Relaxed point defects in Ba2Nb5O9 (P4/mmm)

Each is one defect in a periodic cell, named by the atoms that it adds and removes. Nearby atoms may have rearranged, and its site needn't be the most stable one. Unless it was free, the lattice is the bulk crystal's, which may come from another functional.

One interstitial Be atom (Ba10BeNb25O45), relaxed in r2SCAN with the lattice free:
81
Lattice="8.3737 -4.1974 -0.0041 4.1855 8.3922 0.0081 0 0.012 12.2735" pbc="T T T"
O 8.385 -2.111 0.001
O 6.268 -0.002 0.01
Nb 6.265 2.119 0.01
O 8.38 2.116 0.025
Nb 10.498 2.119 0.008
O 2.121 4.194 0.013
O 6.269 -2.11 1.951
O 2.123 2.079 1.958
O 6.275 2.108 1.97
O 10.49 2.097 1.967
O 6.284 6.287 1.968
Ba 0.017 -0.002 2.066
Ba 4.198 -0.01 2.071
Ba 8.382 0.001 2.095
Ba 4.191 4.201 2.078
Ba 8.372 4.191 2.074
O 8.384 -2.098 3.938
O 4.188 -2.096 4.014
O 2.104 -0.01 4.011
O 6.307 -0.001 3.993
O 10.457 -0.008 3.996
O 4.199 2.097 4.03
O 8.382 2.085 3.993
O 6.29 4.196 4.022
O 10.468 4.188 4.007
O 4.194 6.289 4.025
Nb 6.272 -2.107 4.114
Nb 2.117 2.079 4.123
Nb 6.286 2.107 4.137
Nb 10.482 2.094 4.131
Nb 6.282 6.288 4.141
Nb 8.383 -2.197 5.997
Nb 4.202 -2.096 6.13
Nb 2.109 0.001 6.128
O 4.191 0 6.137
Nb 6.245 0 6.072
Nb 8.379 2.15 6.088
Nb 2.145 4.197 6.08
O 4.2 4.188 6.14
Nb 6.284 4.2 6.139
O 8.378 4.209 6.119
Nb 10.467 4.198 6.12
Nb 4.184 6.28 6.146
O 4.194 8.362 6.124
O 8.382 -0.03 6.21
Nb 4.197 2.094 6.15
Be 8.383 -0.329 7.808
Nb 6.255 -2.134 8.097
Nb 2.136 2.051 8.105
Nb 6.318 2.139 8.119
Nb 10.455 2.127 8.113
Nb 6.275 6.293 8.137
O 8.383 -1.945 8.156
O 6.745 -0.007 8.219
O 10.016 -0.008 8.222
O 8.386 2.144 8.211
O 10.495 4.206 8.25
O 4.201 -2.058 8.259
O 2.073 0 8.255
O 4.211 2.084 8.277
O 6.291 4.205 8.263
O 4.167 6.251 8.27
Ba 0.011 0.012 10.204
Ba 4.196 0.001 10.226
Ba 4.196 4.207 10.225
Ba 8.374 4.198 10.205
O 6.286 -2.093 10.288
O 2.109 2.099 10.292
O 6.305 2.102 10.305
O 10.463 2.101 10.303
O 6.279 6.301 10.302
Ba 8.382 0.057 10.547
Nb 6.271 -2.105 12.267
O 2.119 0.007 12.257
Nb 2.116 2.093 12.272
O 4.197 2.109 12.259
O 6.265 4.206 12.264
O 10.479 4.204 12.269
O 4.195 6.322 12.265
Nb 6.289 6.306 12.273
O 8.376 6.29 12.264
